Relaxed structures from a DFT study of these cases:
- an O vacancy with added 2 H near the interface of amorphous HfO2 on amorphous InGaZnO4
- an O vacancy near the interface of amorphous HfO2 on amorphous InGaZnO4

They can include metastable forms and reference structures, such as a clean host or a free molecule. Learned potentials proposed many of the starting structures, and made any amorphous part.

A periodic cell (Ga20H2Hf40In20O159Zn20, charge +3, net moment 1 μB), relaxed in r2SCAN:
261
Lattice="11 0 0 0 11 0 0 0 26.3517" pbc="T T T"
O 7.932 1.027 0.049
O 6.089 8.37 0.091
In 1.743 9.284 0.262
O 4.383 5.687 0.421
O 5.221 0.059 0.476
Ga 0.848 4.308 0.73
O 3.471 8.248 0.665
O 10.335 5.54 0.79
Zn 5.243 2.006 1.014
In 9.579 2.089 0.953
O 0.235 7.906 1.114
O 7.66 9.768 1.516
Zn 6.99 7.469 1.588
O 7.192 5.406 1.666
In 4.864 9.551 1.839
In 1.905 1.015 1.947
In 9.717 9.52 1.874
O 0.764 10.258 1.871
O 0.751 2.804 1.988
O 1.83 5.347 1.991
Zn 7.275 0.571 2.072
O 3.672 2.141 2.216
Ga 9.011 5.489 2.199
In 3.652 6.577 2.192
O 8.801 7.439 2.285
O 6.644 2.401 2.353
Ga 0.692 6.777 2.512
O 9.245 3.647 2.633
O 9.265 0.826 2.684
O 5.372 7.724 2.773
Zn 2.974 3.764 2.917
Zn 6.216 4.193 2.911
O 3.228 10.429 2.85
O 2.034 7.819 3.154
O 5.873 10.836 3.425
O 4.529 4.897 3.469
O 10.468 5.918 3.614
Ga 1.646 9.605 3.604
Zn 4.263 0.924 3.723
Zn 8.171 2.428 3.837
In 0.122 3.841 3.787
O 10.356 9.271 3.945
O 1.245 0.601 4.106
O 7.671 5.977 4.499
In 9.122 7.593 4.5
In 10.211 0.363 4.615
O 2.012 3.993 4.603
In 5.796 7.157 4.735
Ga 6.856 10.364 4.88
O 6.796 3.265 5.005
O 3.69 6.82 5.024
O 7.29 8.628 5.02
O 8.188 0.669 5.25
O 10.215 2.635 5.192
O 3.762 1.732 5.397
O 2.087 9.442 5.48
In 3.677 4.79 5.564
Ga 7.292 4.803 5.861
Zn 5.464 2.164 6.027
In 2.042 0.643 6.098
Ga 3.024 8.024 6.187
O 5.671 5.582 6.338
O 6.021 0.083 6.391
O 9.956 7.552 6.446
O 10.981 10.794 6.534
Zn 0.397 8.861 6.73
O 4.766 8.481 6.799
Ga 10.659 3.082 6.918
Ga 7.778 0.994 7.093
O 0.104 4.796 7.407
O 8.363 4.931 7.365
Ga 9.795 6.126 7.534
O 1.841 7.519 7.5
Ga 4.906 10.151 7.52
O 1.008 1.955 7.635
O 3.292 4.523 7.613
O 6.476 2.292 7.683
Zn 5.645 6.97 7.703
O 9.227 2.196 7.767
O 3.206 10.839 7.763
Zn 1.757 5.661 8.017
O 8.508 10.648 8.134
In 10.424 0.484 8.512
O 7.256 7.263 8.732
In 7.838 3.506 8.884
O 0.645 9.671 8.88
Zn 2.075 2.325 9.125
O 5.779 10.407 9.129
Zn 5.536 1.424 9.312
Ga 4.2 4.569 9.284
O 4.613 6.465 9.289
O 10.334 6.742 9.274
In 7.625 9.193 9.267
Ga 2.429 10.084 9.274
O 3.935 2.71 9.59
Ga 10.978 8.373 10.001
O 3.708 8.993 10.023
O 7.326 1.86 10.12
O 2.493 5.484 10.106
O 6.095 4.396 10.18
O 2.159 0.521 10.369
O 9.174 4.033 10.406
Ga 3.239 7.238 10.479
O 10.142 1.096 10.6
In 6.36 6.57 10.554
O 9.359 9.092 10.567
Ga 9.732 5.737 10.689
O 1.314 2.874 10.913
O 1.462 7.966 11.066
Ga 5.054 9.963 11.062
O 6.581 8.772 11.203
O 5.164 0.855 11.288
In 8.268 0.619 11.416
Zn 6.373 2.908 11.5
In 3.389 1.866 11.587
Ga 1.812 4.5 11.559
O 8.268 6.495 11.574
Zn 0.701 0.412 11.661
O 0.091 5.226 11.83
In 10.297 3.038 11.894
O 4.636 6.79 11.976
O 3.614 3.994 12.157
In 8.76 8.533 12.509
O 0.146 9.868 12.638
O 4.378 9.578 12.754
O 7.404 2.103 12.942
Ga 1.095 8.29 12.918
Ga 3.784 5.559 13.051
O 8.174 10.494 13.125
O 2.621 0.996 13.296
O 10.825 1.614 13.302
Zn 7.962 5.646 13.261
O 2.158 6.556 13.339
O 10.458 7.397 13.261
Zn 5.508 8.178 13.334
O 1.296 3.914 13.588
H 6.995 3.545 13.773
O 9.429 4.402 13.758
O 7.368 7.514 13.896
Hf 0.14 5.612 14.013
Zn 3.323 10.33 14.12
Zn 10.3 10.787 14.064
O 6.779 4.406 14.227
Hf 1.529 2.155 14.515
O 1.852 8.781 14.631
Hf 7.422 0.954 14.695
O 4.132 5.491 14.841
H 7.535 7.682 14.85
O 4.748 8.095 15.181
O 5.778 2.197 15.368
Hf 2.905 7.212 15.398
O 0.717 0.345 15.523
O 9.009 10.962 15.511
O 9.783 6.036 15.582
O 8.582 2.407 15.678
O 3.237 2.648 15.724
O 6.101 10.736 15.666
Hf 5.13 4.043 15.778
Hf 8.59 4.393 15.801
O 1.352 5.861 15.752
O 3.307 10.612 16.025
O 0.579 2.817 16.253
Hf 10.114 1.298 16.626
Hf 4.615 1.004 16.687
O 6.832 4.978 16.741
Hf 5.71 9.025 16.689
O 7.462 8.133 16.81
Hf 1.289 9.753 16.765
O 2.564 8.07 17.147
O 10.753 8.154 17.111
Hf 0.01 6.147 17.263
Hf 2.171 3.289 17.524
O 9.726 4.45 17.466
O 4.321 4.123 17.571
O 10.486 10.62 17.769
O 5.049 7.502 17.974
O 5.96 1.57 18.097
Hf 9.024 8.861 18.086
O 3.423 1.838 18.249
O 1.626 5.074 18.338
Hf 6.596 6.326 18.291
O 4.98 10.134 18.277
O 9.398 1.918 18.38
O 2.118 10.326 18.419
O 7.919 10.447 18.606
O 1.049 2.349 18.908
O 8.189 7.205 19.115
Hf 3.479 8.623 19.066
Hf 5.17 3.144 19.28
Hf 10.189 3.614 19.336
O 10.558 6.07 19.295
O 5.803 5.187 19.629
Hf 9.693 0.365 19.719
O 1.67 7.848 19.739
Hf 6.391 0.332 19.829
Hf 2.537 0.817 19.834
O 9.962 9.119 19.895
O 6.852 2.471 20.249
O 8.622 4.599 20.19
Hf 1.374 5.867 20.311
O 4.58 1.324 20.432
O 0.56 0.169 20.65
O 4.275 7.567 20.611
O 3.133 9.979 20.621
O 9.773 2.19 20.812
O 4.038 3.834 20.792
O 0.455 4.136 20.892
Hf 9.236 6.455 20.882
O 8.141 0.196 21.001
Hf 0.692 9.12 21.107
O 6.029 9.877 21.39
O 2.297 1.975 21.522
Hf 4.633 5.709 21.617
O 0.105 7.001 21.678
Hf 7.696 3.537 21.758
O 8.008 7.727 21.829
O 2.528 5.948 21.948
Hf 0.417 2.263 22.004
O 6.526 5.185 22.169
Hf 4.222 9.213 22.283
Hf 4.17 2.341 22.394
Hf 7.94 9.689 22.386
O 2.094 8.678 22.563
O 10.117 9.506 22.556
O 8.933 5.332 22.669
O 4.098 0.212 22.86
O 6.244 2.473 22.89
O 5.098 7.337 23.055
O 4.169 4.294 23.222
O 8.852 2.767 23.276
O 0.621 0.788 23.496
Hf 7.232 6.654 23.513
Hf 1.556 6.944 23.45
O 0.508 3.395 23.618
O 8.534 0.022 24.009
O 7.229 8.707 24.06
O 3.31 2.103 24.341
Hf 9.714 4.372 24.383
Hf 10.419 10.376 24.413
O 0.102 5.996 24.528
O 4.003 9.234 24.491
O 6.151 0.293 24.573
Hf 7.383 1.948 24.564
O 2.962 6.332 24.688
Hf 4.16 0.209 24.9
O 5.917 5.819 24.874
O 0.641 8.593 24.884
Hf 1.233 2 25.071
O 8.567 6.302 25.063
Hf 3.981 4.316 25.203
Hf 4.61 7.391 25.326
O 8.194 3.616 25.544
O 5.547 3.067 25.768
Hf 10.179 7.236 25.836
Hf 7.293 9.989 25.778
O 10.719 3.25 25.945
O 9.303 9.179 25.88
O 10.825 0.707 25.958
O 2.244 3.665 26.036
O 2.414 0.351 26.135
Zn 6.778 4.737 26.264

A periodic cell (Ga20H2Hf40In20O159Zn20, charge +4), relaxed in r2SCAN:
261
Lattice="11 0 0 0 11 0 0 0 26.3517" pbc="T T T"
O 7.984 1.095 0.035
O 6.1 8.476 0.117
In 1.682 9.371 0.314
O 4.34 5.838 0.504
O 5.186 0.171 0.554
Ga 0.78 4.367 0.746
O 3.428 8.364 0.769
O 10.305 5.631 0.85
In 9.621 2.099 1.013
Zn 5.191 2.114 1.056
O 0.155 8.007 1.127
O 7.685 9.84 1.497
O 7.191 5.498 1.578
Zn 6.98 7.56 1.619
In 9.696 9.57 1.947
In 4.83 9.652 1.913
O 0.721 10.339 1.927
Zn 7.248 0.645 2.033
In 1.886 1.072 2.033
O 0.691 2.845 2.006
O 1.789 5.411 1.987
O 3.636 2.2 2.278
Ga 8.964 5.548 2.253
In 3.592 6.673 2.329
O 6.613 2.466 2.39
O 8.767 7.505 2.36
Ga 0.616 6.821 2.488
O 9.221 0.881 2.741
O 9.202 3.707 2.672
Zn 6.159 4.291 2.72
O 5.363 7.804 2.799
Zn 2.916 3.849 2.878
O 3.19 10.485 2.942
O 1.94 7.871 3.173
O 4.521 4.921 3.44
O 5.87 10.909 3.433
O 10.439 5.968 3.65
Ga 1.576 9.654 3.66
Zn 4.25 0.994 3.782
In 0.075 3.888 3.829
Zn 8.098 2.485 3.855
O 10.351 9.317 4.004
O 1.202 0.654 4.172
O 7.665 5.982 4.493
O 1.983 4.061 4.58
In 9.12 7.621 4.559
In 10.173 0.416 4.677
In 5.799 7.191 4.747
O 3.67 6.831 4.946
Ga 6.835 10.39 4.884
O 7.284 8.657 5.035
O 6.801 3.215 5.135
O 10.188 2.664 5.231
O 8.164 0.663 5.303
O 3.715 1.79 5.448
In 3.687 4.784 5.523
O 2.046 9.461 5.513
Ga 7.271 4.811 5.856
Zn 5.417 2.169 6.103
Ga 2.987 8.012 6.14
In 2.012 0.665 6.152
O 5.648 5.609 6.301
O 5.962 0.086 6.378
O 9.911 7.562 6.518
O 10.944 10.793 6.585
O 4.729 8.482 6.745
Zn 0.383 8.858 6.774
Ga 10.616 3.074 6.965
Ga 7.713 0.978 7.123
O 0.056 4.788 7.442
O 8.322 4.928 7.385
O 1.816 7.467 7.444
O 3.302 4.463 7.55
Ga 4.866 10.14 7.514
Ga 9.752 6.119 7.586
O 0.968 1.955 7.674
Zn 5.585 6.976 7.683
O 6.411 2.231 7.765
O 9.176 2.195 7.808
O 3.166 10.819 7.789
Zn 1.755 5.606 7.959
O 8.448 10.653 8.182
In 10.374 0.459 8.546
O 7.189 7.248 8.714
In 7.774 3.486 8.865
O 0.612 9.629 8.913
O 5.746 10.359 9.107
Zn 1.99 2.285 9.217
Ga 4.188 4.547 9.218
O 4.495 6.47 9.203
In 7.569 9.164 9.255
Ga 2.389 10.089 9.311
Zn 5.488 1.37 9.433
O 10.214 6.686 9.35
O 3.878 2.706 9.647
O 6.064 4.489 10.006
O 2.39 5.418 9.992
Ga 10.912 8.334 10.029
O 3.627 8.965 10.067
O 7.185 1.943 10.24
O 2.142 0.542 10.391
Ga 3.148 7.176 10.429
In 6.243 6.61 10.532
O 10.018 1.002 10.585
O 8.87 4.02 10.64
O 9.292 9.048 10.578
Ga 9.584 5.708 10.778
O 1.021 2.82 10.895
O 1.397 7.874 11.048
Ga 4.972 9.819 11.138
O 6.533 8.734 11.174
O 5.107 0.658 11.335
In 8.164 0.577 11.389
Ga 1.627 4.441 11.383
Zn 6.794 3.349 11.548
Zn 0.632 0.521 11.642
In 3.455 1.849 11.616
O 8.132 6.495 11.635
O 4.484 6.71 11.831
O 10.986 5.203 11.869
In 10.05 3.045 12.168
O 3.296 3.95 12.176
In 8.684 8.471 12.515
O 0.214 9.882 12.591
O 7.848 2.084 12.918
Ga 1.085 8.28 12.902
O 4.354 9.404 12.863
Ga 3.698 5.524 12.961
O 8.029 10.404 13.077
O 2.63 1.007 13.292
O 10.809 1.531 13.335
O 6.292 4.277 13.321
O 2.102 6.553 13.343
O 10.419 7.431 13.265
Zn 7.75 5.629 13.35
H 6.742 3.471 13.652
O 1.04 3.851 13.721
Zn 5.609 8.339 13.715
O 9.264 4.478 13.819
Hf 0.178 5.657 14.045
O 7.362 7.48 14.017
Zn 3.272 10.336 14.102
Zn 10.345 10.685 14.058
Hf 1.494 2.107 14.531
Hf 7.498 0.917 14.632
O 1.889 8.781 14.627
O 4.171 5.541 14.727
H 7.59 7.59 14.988
O 5.842 2.184 15.249
Hf 3.009 7.236 15.358
O 0.684 0.293 15.524
O 4.868 8.111 15.497
O 9.019 10.885 15.466
O 3.245 2.693 15.645
O 9.926 5.988 15.64
O 6.126 10.678 15.601
O 8.624 2.352 15.69
Hf 5.027 3.983 15.655
O 1.471 5.882 15.764
Hf 8.749 4.329 15.875
O 3.209 10.722 15.987
O 0.593 2.732 16.325
O 6.883 4.962 16.278
Hf 4.69 0.91 16.635
Hf 10.116 1.236 16.626
O 7.69 7.855 16.705
Hf 1.361 9.73 16.752
Hf 6.088 9.116 16.93
O 10.861 8.127 17.097
O 2.619 8.004 17.151
Hf 0.147 6.125 17.295
Hf 2.247 3.195 17.521
O 4.383 4.096 17.483
O 9.778 4.478 17.56
O 10.463 10.565 17.782
O 6.106 1.52 18.013
Hf 6.823 6.259 18.052
Hf 9.132 8.754 18.082
O 3.56 1.788 18.207
O 5.366 7.59 18.205
O 4.896 10.201 18.168
O 1.637 4.92 18.338
O 7.559 10.022 18.285
O 9.52 1.894 18.409
O 2.174 10.25 18.425
O 1.192 2.187 18.927
Hf 3.496 8.436 18.992
O 8.344 7.071 19.074
Hf 5.343 3.079 19.184
O 6.379 4.798 19.191
O 10.739 6.064 19.346
Hf 10.438 3.606 19.364
Hf 6.472 0.28 19.74
Hf 10.01 0.376 19.731
O 1.603 7.941 19.707
Hf 2.74 0.705 19.801
O 9.995 9.122 19.886
O 3.679 6.577 20.034
O 6.97 2.336 20.273
O 8.896 4.508 20.31
Hf 1.63 5.948 20.306
O 4.707 1.232 20.4
O 3.452 9.781 20.553
O 8.296 0.048 20.719
O 0.8 0.063 20.678
O 10.063 2.114 20.814
O 4.346 3.793 20.791
O 0.719 4.124 20.883
Hf 9.354 6.436 20.87
Hf 0.701 9.062 21.157
O 6.116 9.931 21.394
O 2.477 1.93 21.473
Hf 7.665 3.595 21.692
O 0.168 7.027 21.728
Hf 4.488 5.646 21.753
O 8.089 7.758 21.779
Hf 0.635 2.333 22.011
O 6.499 5.239 22.064
O 2.445 5.851 22.163
Hf 8.002 9.704 22.303
Hf 4.273 2.34 22.413
Hf 4.299 9.366 22.383
O 5.092 7.446 22.647
O 2.183 8.713 22.558
O 10.157 9.54 22.559
O 8.899 5.433 22.698
O 4.186 0.287 22.933
O 6.294 2.501 22.925
O 8.906 2.821 23.144
O 4.15 4.263 23.279
Hf 7.214 6.725 23.421
O 0.703 0.829 23.523
Hf 1.542 7.019 23.515
O 0.549 3.44 23.652
O 8.561 0.092 23.928
O 7.181 8.779 23.98
Hf 9.725 4.4 24.307
O 3.312 2.121 24.392
Hf 10.452 10.431 24.396
Hf 7.516 1.931 24.48
O 0.079 6.047 24.567
O 4.037 9.296 24.563
O 6.167 0.379 24.652
O 2.982 6.428 24.724
O 5.82 6.004 24.805
O 0.648 8.66 24.904
Hf 4.172 0.289 25.008
Hf 1.242 2.045 25.115
O 8.496 6.398 25.062
Hf 3.921 4.43 25.271
O 8.141 3.688 25.376
Hf 4.557 7.49 25.518
Hf 10.12 7.285 25.834
O 9.283 9.233 25.802
Hf 7.323 10.028 25.756
O 5.451 3.294 25.924
O 10.831 0.741 25.963
O 10.664 3.306 25.96
O 2.21 3.731 26.084
Zn 6.811 4.871 26.131
O 2.411 0.405 26.211

A periodic cell (Ga20H2Hf40In20O159Zn20, charge +4), relaxed in r2SCAN:
261
Lattice="11 0 0 0 11 0 0 0 26.3517" pbc="T T T"
O 7.925 0.978 0.02
O 6.113 8.343 0.05
In 1.74 9.275 0.258
O 4.402 5.672 0.42
O 5.218 0.037 0.463
Ga 0.865 4.317 0.728
O 3.479 8.241 0.659
O 10.336 5.54 0.781
In 9.51 2.131 0.929
Zn 5.256 1.985 1.008
O 0.231 7.916 1.102
O 7.661 9.746 1.497
Zn 7.024 7.501 1.581
O 7.212 5.423 1.667
In 4.851 9.555 1.844
In 9.724 9.546 1.873
O 0.768 10.267 1.862
In 1.902 1.023 1.956
O 0.816 2.847 2.014
O 1.851 5.385 1.954
Zn 7.283 0.548 2.069
O 3.695 2.129 2.205
Ga 9.026 5.496 2.212
In 3.666 6.583 2.198
O 6.694 2.402 2.307
O 8.83 7.453 2.289
Ga 0.702 6.788 2.498
O 9.261 3.648 2.639
O 9.269 0.826 2.663
O 5.396 7.733 2.744
O 3.222 10.436 2.849
Zn 2.953 3.758 2.861
Zn 6.228 4.181 2.872
O 2.031 7.838 3.147
O 4.54 4.875 3.421
O 5.877 10.845 3.416
O 10.489 5.921 3.608
Ga 1.631 9.618 3.604
Zn 4.253 0.921 3.732
Zn 8.178 2.428 3.84
In 0.132 3.844 3.806
O 10.386 9.291 3.947
O 1.245 0.628 4.11
O 7.715 5.974 4.485
In 9.159 7.601 4.498
In 10.22 0.38 4.623
O 2.035 4.016 4.568
In 5.846 7.168 4.699
O 3.735 6.844 4.949
Ga 6.865 10.37 4.867
O 6.792 3.258 5.005
O 7.324 8.64 4.993
O 10.209 2.636 5.199
O 8.201 0.667 5.25
O 3.765 1.724 5.407
In 3.723 4.808 5.479
O 2.108 9.478 5.465
Ga 7.313 4.801 5.845
Zn 5.467 2.155 6.041
In 2.043 0.659 6.116
Ga 3.049 8.04 6.117
O 5.701 5.61 6.298
O 6.031 0.086 6.371
O 9.959 7.566 6.451
O 0.004 10.811 6.553
O 4.777 8.517 6.736
Zn 0.422 8.869 6.726
Ga 10.62 3.084 6.937
Ga 7.778 0.986 7.099
O 0.115 4.804 7.335
O 8.377 4.894 7.352
O 1.845 7.511 7.397
O 3.34 4.512 7.505
Ga 9.789 6.114 7.507
Ga 4.907 10.166 7.506
Zn 5.704 7.031 7.635
O 0.989 1.989 7.682
O 6.459 2.248 7.71
O 9.203 2.187 7.781
O 3.211 10.857 7.792
Zn 1.791 5.655 7.875
O 8.533 10.67 8.159
In 10.448 0.497 8.541
O 7.297 7.284 8.678
In 7.772 3.487 8.905
O 0.66 9.65 8.898
Zn 2.078 2.433 9.143
Ga 4.292 4.617 9.124
O 5.789 10.392 9.097
O 4.595 6.576 9.171
In 7.636 9.212 9.249
O 10.305 6.672 9.261
Ga 2.42 10.172 9.325
Zn 5.46 1.401 9.354
O 3.929 2.795 9.598
O 6.089 4.506 9.949
O 2.514 5.548 9.904
Ga 10.958 8.309 9.95
O 3.632 9.068 10.17
O 2.013 0.642 10.337
O 7.147 1.971 10.266
O 9.214 3.92 10.343
In 6.314 6.624 10.492
Ga 3.286 7.249 10.451
O 9.366 9.012 10.55
O 10.13 1.128 10.611
Ga 9.552 5.673 10.617
O 1.475 3.111 11.022
O 1.417 7.856 11.04
O 6.611 8.783 11.123
Ga 5.073 9.923 11.137
O 4.966 0.775 11.236
Ga 1.622 4.915 11.343
In 8.261 0.834 11.51
O 8.155 6.414 11.536
In 3.303 1.946 11.63
Zn 6.091 2.983 11.611
Zn 0.652 0.373 11.72
O 10.881 5.213 11.809
O 4.591 6.68 11.857
In 10.399 3.064 11.96
O 4.427 3.609 12.46
In 8.659 8.499 12.461
O 0.053 9.835 12.652
Ga 0.989 8.282 12.815
Ga 3.952 5.312 12.933
O 2.171 5.866 12.856
O 4.629 9.555 12.908
O 7.302 2.114 13.01
O 8.117 10.521 13.076
O 2.468 0.875 13.227
O 10.658 1.495 13.298
O 10.47 7.334 13.261
Zn 7.913 5.761 13.352
O 1.011 3.676 13.741
Zn 5.747 8.29 13.675
H 7 3.555 13.777
O 9.347 4.416 13.771
O 7.477 7.559 13.934
Hf 0.135 5.526 13.995
Zn 10.067 10.697 14.05
Zn 3.321 10.27 14.051
O 6.789 4.392 14.289
O 2.141 8.498 14.257
Hf 1.408 1.954 14.577
Hf 7.28 0.945 14.697
O 4.173 5.514 14.774
O 5.666 2.154 15.378
Hf 3.094 7.223 15.441
O 0.48 0.172 15.509
O 4.901 8.122 15.456
O 9.835 5.979 15.595
O 8.795 10.885 15.557
O 8.483 2.373 15.69
O 3.118 2.561 15.739
Hf 5.118 4.026 15.746
O 1.418 5.94 15.651
H 7.781 7.678 15.692
O 5.923 10.702 15.663
Hf 8.574 4.365 15.775
O 3.038 10.667 15.949
O 0.506 2.607 16.357
Hf 9.943 1.219 16.626
Hf 4.472 0.956 16.658
O 7.662 7.861 16.664
O 6.812 4.9 16.766
Hf 1.26 9.743 16.826
Hf 5.976 9.14 16.946
O 2.585 8.084 17.141
O 10.782 8.12 17.103
Hf 0.068 6.101 17.215
O 9.757 4.396 17.449
Hf 2.108 3.187 17.541
O 4.295 4.055 17.543
O 10.32 10.574 17.828
O 5.901 1.494 18.062
O 5.212 7.559 18.087
Hf 9.093 8.767 18.146
O 4.766 10.159 18.247
O 3.377 1.794 18.286
O 1.621 5.008 18.306
Hf 6.624 6.213 18.335
O 7.439 9.962 18.303
O 9.326 1.859 18.423
O 1.978 10.33 18.48
O 0.992 2.28 18.997
O 8.19 7.149 19.127
Hf 3.492 8.575 19.082
Hf 5.148 3.088 19.265
Hf 10.154 3.586 19.318
O 10.561 6.07 19.262
O 5.768 5.115 19.643
O 1.674 7.809 19.72
Hf 6.339 0.279 19.758
Hf 9.868 0.383 19.772
Hf 2.546 0.783 19.897
O 9.986 9.122 19.897
O 6.839 2.409 20.228
O 8.59 4.566 20.16
Hf 1.373 5.835 20.289
O 4.581 1.262 20.437
O 4.259 7.511 20.621
O 3.119 9.918 20.627
O 8.163 0.029 20.726
O 0.619 0.142 20.752
O 4.042 3.775 20.797
O 9.757 2.168 20.871
O 0.399 4.151 20.885
Hf 9.256 6.4 20.892
Hf 0.738 9.063 21.14
O 6.026 9.868 21.381
O 2.307 1.982 21.541
Hf 4.624 5.654 21.627
Hf 7.686 3.496 21.748
O 0.119 6.988 21.665
O 8.034 7.698 21.807
O 2.511 5.889 21.939
Hf 0.435 2.298 22.026
O 6.533 5.155 22.158
Hf 4.238 9.175 22.3
Hf 7.954 9.664 22.336
Hf 4.182 2.308 22.411
O 10.131 9.499 22.528
O 2.118 8.624 22.578
O 8.947 5.302 22.657
O 4.075 0.175 22.858
O 6.241 2.439 22.868
O 5.109 7.303 23.052
O 4.178 4.265 23.226
O 8.802 2.787 23.323
O 0.615 0.804 23.5
Hf 7.233 6.636 23.497
Hf 1.565 6.888 23.46
O 0.504 3.413 23.634
O 8.525 0.013 23.934
O 7.241 8.694 24.006
O 3.324 2.08 24.349
Hf 9.706 4.363 24.418
Hf 10.403 10.38 24.399
O 0.097 5.985 24.534
O 4.013 9.2 24.488
O 6.139 0.279 24.559
Hf 7.337 1.955 24.596
O 2.976 6.288 24.683
Hf 4.151 0.179 24.902
O 5.929 5.785 24.863
O 0.637 8.584 24.873
Hf 1.233 1.981 25.09
O 8.565 6.267 25.051
Hf 3.999 4.294 25.21
Hf 4.62 7.362 25.337
O 8.237 3.568 25.649
O 5.586 3.035 25.743
Hf 7.288 9.967 25.748
Hf 10.175 7.24 25.831
O 9.289 9.171 25.843
O 10.804 0.702 25.949
O 10.743 3.241 25.961
O 2.263 3.65 26.038
O 2.405 0.34 26.129
Zn 6.814 4.754 26.266
